Relaxed crystal structures

Ti3SBr7 (P3m1), relaxed in r2SCAN+rVV10:
{"group": "P3m1", "cell": {"a": 7.221, "c": 6.16}, "sites": [["Ti", "3d", 0.1478, 0.8522, 0], ["S", "1a", 0, 0, 0.2417], ["Br", "1b", "1/3", "2/3", 0.7637], ["Br", "3d", 0.4988, 0.5012, 0.2256], ["Br", "3d", 0.8344, 0.1656, 0.742]]}

TiBr3 (P-1), relaxed in r2SCAN+rVV10:
{"group": "P-1", "cell": {"a": 6.501, "b": 6.497, "c": 7.252, "alpha": 62.71, "beta": 116.63, "gamma": 120.83}, "sites": [["Ti", "2i", 0.3402, 0.6595, 0.0007], ["Br", "2i", 0.4329, 0.9248, 0.2384], ["Br", "2i", 0.0827, 0.2721, 0.2378], ["Br", "2i", 0.7343, 0.5689, 0.2467]]}

TiBr2Cl (P-1), relaxed in r2SCAN+rVV10:
{"group": "P-1", "cell": {"a": 6.262, "b": 6.373, "c": 7.061, "alpha": 63.99, "beta": 115.07, "gamma": 118.43}, "sites": [["Ti", "2i", 0.3438, 0.6775, 0.0008], ["Br", "2i", 0.4205, 0.9154, 0.2496], ["Br", "2i", 0.0707, 0.2678, 0.2445], ["Cl", "2i", 0.7061, 0.5679, 0.2217]]}

TiBr3 (P63/mcm), relaxed in r2SCAN+rVV10:
{"group": "P6_3/mcm", "cell": {"a": 6.311, "c": 13.228}, "sites": [["Ti", "4c", "1/3", "2/3", 0.25], ["Br", "12k", 0.3644, 0, 0.1275]]}

CsTiBr4 (Cmcm), relaxed in r2SCAN+rVV10:
{"group": "Cmcm", "cell": {"a": 5.464, "b": 14.31, "c": 10.485}, "sites": [["Ti", "4a", 0, 0, 0], ["Br", "4b", 0.5, 0, 0], ["Br", "4c", 0, 0.0382, 0.25], ["Br", "8f", 0, 0.1698, 0.9598], ["Cs", "4c", 0, 0.3151, 0.25]]}

YTiS3 (Pnma), relaxed in r2SCAN+rVV10:
{"group": "Pnma", "cell": {"a": 6.916, "b": 9.154, "c": 6.189}, "sites": [["Y", "4c", 0.1037, 0.25, 0.9524], ["Ti", "4b", 0, 0, 0.5], ["S", "4c", 0.4619, 0.25, 0.1372], ["S", "8d", 0.3142, 0.0621, 0.6728]]}

MgTi2S4 (R3m), relaxed in r2SCAN+rVV10:
{"group": "R3m", "cell": {"a": 7.309, "c": 17.735}, "sites": [["Mg", "3a", 0, 0, 0], ["Mg", "3a", 0, 0, 0.2471], ["Ti", "3a", 0, 0, 0.6059], ["Ti", "9b", 0.1684, 0.8316, 0.4529], ["S", "3a", 0, 0, 0.3807], ["S", "3a", 0, 0, 0.8627], ["S", "9b", 0.1503, 0.8497, 0.7018], ["S", "9b", 0.1746, 0.8254, 0.197]]}
